Relaxed structures: Mo(110) on Sn-ended Zr2SnC(0001) (211 MAX structure)

The metal film is strained to fit the substrate, and the learned potential PET-MAD placed it. DFT then relaxed the substrate's upper half and the film's two nearest planes, with the rest of the film rigid.

The substrate's slab alone (16 C, 16 Sn and 32 Zr atoms), relaxed in r2SCAN+rVV10:
64
Lattice="-3.3655 -5.8292 0 10.0966 -5.8292 0 0 0 32.3492" pbc="T T F"
Zr 3.364 -9.711 5.5
Zr 6.729 -9.711 5.5
Zr -1.684 -6.796 5.5
Zr 1.681 -6.796 5.5
Zr 5.047 -6.796 5.5
Zr 8.412 -6.796 5.5
Zr -0.002 -3.882 5.5
Zr 3.364 -3.882 5.5
C 6.729 -11.654 6.723
C 1.681 -8.739 6.723
C 5.047 -8.739 6.723
C 8.412 -8.739 6.723
C -0.002 -5.825 6.723
C 3.364 -5.825 6.723
C 6.729 -5.825 6.723
C 1.681 -2.91 6.723
Zr 5.047 -10.683 7.977
Zr -0.002 -7.768 7.977
Zr 3.364 -7.768 7.977
Zr 6.73 -7.768 7.977
Zr -1.684 -4.854 7.977
Zr 1.681 -4.854 7.977
Zr 5.047 -4.854 7.977
Zr -0.002 -1.939 7.977
Sn 6.731 -9.715 10.399
Sn 1.683 -6.801 10.399
Sn 5.048 -6.801 10.399
Sn 8.414 -6.801 10.399
Sn 0 -3.886 10.399
Sn 3.366 -3.886 10.399
Sn 6.731 -3.886 10.399
Sn 1.683 -0.972 10.399
Zr 3.367 -7.774 12.803
Zr 6.73 -7.776 12.808
Zr -1.683 -4.863 12.806
Zr 1.682 -4.86 12.804
Zr 5.047 -4.864 12.802
Zr 8.415 -4.863 12.801
Zr 0 -1.945 12.807
Zr 3.365 -1.945 12.805
C 6.734 -5.836 14.048
C 5.042 -2.916 14.045
C 5.048 -8.748 14.051
C 8.408 -8.747 14.052
C 0.004 -5.831 14.051
C 3.371 -5.838 14.052
C 1.683 -2.918 14.052
C 0.005 -0.006 14.054
Zr 6.72 -9.729 15.3
Zr 1.692 -6.801 15.294
Zr 5.056 -6.803 15.308
Zr 8.416 -6.8 15.299
Zr -0.012 -3.882 15.291
Zr 3.357 -3.9 15.294
Zr 6.718 -3.886 15.278
Zr 1.695 -0.98 15.305
Sn 0.207 -7.882 17.819
Sn 8.333 -4.851 17.848
Sn 6.922 -7.855 17.897
Sn 3.478 -7.846 17.851
Sn -1.657 -4.865 17.855
Sn 5.04 -4.886 17.895
Sn 1.557 -4.839 17.902
Sn 0.117 -1.855 17.888

The substrate's slab alone (16 C, 16 Sn and 32 Zr atoms), relaxed in r2SCAN+rVV10:
64
Lattice="-3.3655 -5.8292 0 10.0966 -5.8292 0 0 0 32.3492" pbc="T T F"
Zr 3.364 -9.711 5.5
Zr 6.729 -9.711 5.5
Zr -1.684 -6.796 5.5
Zr 1.681 -6.796 5.5
Zr 5.047 -6.796 5.5
Zr 8.412 -6.796 5.5
Zr -0.002 -3.882 5.5
Zr 3.364 -3.882 5.5
C 6.729 -11.654 6.723
C 1.681 -8.739 6.723
C 5.047 -8.739 6.723
C 8.412 -8.739 6.723
C -0.002 -5.825 6.723
C 3.364 -5.825 6.723
C 6.729 -5.825 6.723
C 1.681 -2.91 6.723
Zr 5.047 -10.683 7.977
Zr -0.002 -7.768 7.977
Zr 3.364 -7.768 7.977
Zr 6.73 -7.768 7.977
Zr -1.684 -4.854 7.977
Zr 1.681 -4.854 7.977
Zr 5.047 -4.854 7.977
Zr -0.002 -1.939 7.977
Sn 6.731 -9.715 10.399
Sn 1.683 -6.801 10.399
Sn 5.048 -6.801 10.399
Sn 8.414 -6.801 10.399
Sn 0 -3.886 10.399
Sn 3.366 -3.886 10.399
Sn 6.731 -3.886 10.399
Sn 1.683 -0.972 10.399
Zr 3.365 -7.772 12.805
Zr 6.731 -7.772 12.805
Zr -1.683 -4.858 12.805
Zr 1.683 -4.858 12.805
Zr 5.048 -4.858 12.805
Zr 8.414 -4.858 12.805
Zr 0 -1.943 12.805
Zr 3.365 -1.943 12.805
C 5.048 -8.744 14.052
C 0 -5.829 14.052
C 3.365 -5.829 14.052
C 6.731 -5.829 14.052
C -1.683 -2.915 14.052
C 1.683 -2.915 14.052
C 5.048 -2.915 14.052
C 0 0 14.052
Zr 6.731 -9.715 15.295
Zr 1.683 -6.8 15.295
Zr 5.048 -6.8 15.295
Zr 8.414 -6.8 15.295
Zr 0 -3.886 15.295
Zr 3.366 -3.886 15.295
Zr 6.731 -3.886 15.295
Zr 1.683 -0.971 15.295
Sn 3.365 -7.774 17.868
Sn 6.731 -7.774 17.868
Sn -1.683 -4.859 17.868
Sn 1.682 -4.859 17.868
Sn 5.048 -4.859 17.868
Sn 8.413 -4.859 17.868
Sn 0 -1.944 17.868
Sn 3.365 -1.944 17.868

The strained film alone (44 Mo atoms), relaxed in r2SCAN+rVV10:
44
Lattice="-3.3655 -5.8292 0 10.0966 -5.8292 0 0 0 32.3492" pbc="T T F"
Mo 5.286 -9.459 20.269
Mo 8.04 -8.929 20.269
Mo 2.839 -7.339 20.269
Mo 5.592 -6.809 20.269
Mo 8.346 -6.279 20.269
Mo -2.362 -5.749 20.269
Mo 0.391 -5.22 20.269
Mo 3.145 -4.69 20.269
Mo 5.898 -4.16 20.269
Mo 0.697 -2.57 20.269
Mo 3.451 -2.04 20.269
Mo 6.505 -10.518 22.385
Mo 4.057 -8.399 22.385
Mo 6.811 -7.869 22.385
Mo -1.144 -6.809 22.385
Mo 1.609 -6.279 22.385
Mo 4.363 -5.749 22.385
Mo 7.117 -5.219 22.385
Mo -0.838 -4.159 22.385
Mo 1.915 -3.629 22.385
Mo 4.669 -3.099 22.385
Mo -0.532 -1.51 22.385
Mo 5.281 -9.46 24.61
Mo 8.035 -8.93 24.61
Mo 2.834 -7.34 24.61
Mo 5.587 -6.81 24.61
Mo 8.341 -6.28 24.61
Mo -2.368 -5.75 24.61
Mo 0.386 -5.22 24.61
Mo 3.14 -4.69 24.61
Mo 5.893 -4.161 24.61
Mo 0.692 -2.571 24.61
Mo 3.445 -2.041 24.61
Mo 6.505 -10.52 26.833
Mo 4.057 -8.4 26.833
Mo 6.811 -7.87 26.833
Mo -1.144 -6.81 26.833
Mo 1.61 -6.28 26.833
Mo 4.363 -5.75 26.833
Mo 7.117 -5.22 26.833
Mo -0.838 -4.161 26.833
Mo 1.916 -3.631 26.833
Mo 4.669 -3.101 26.833
Mo -0.532 -1.511 26.833
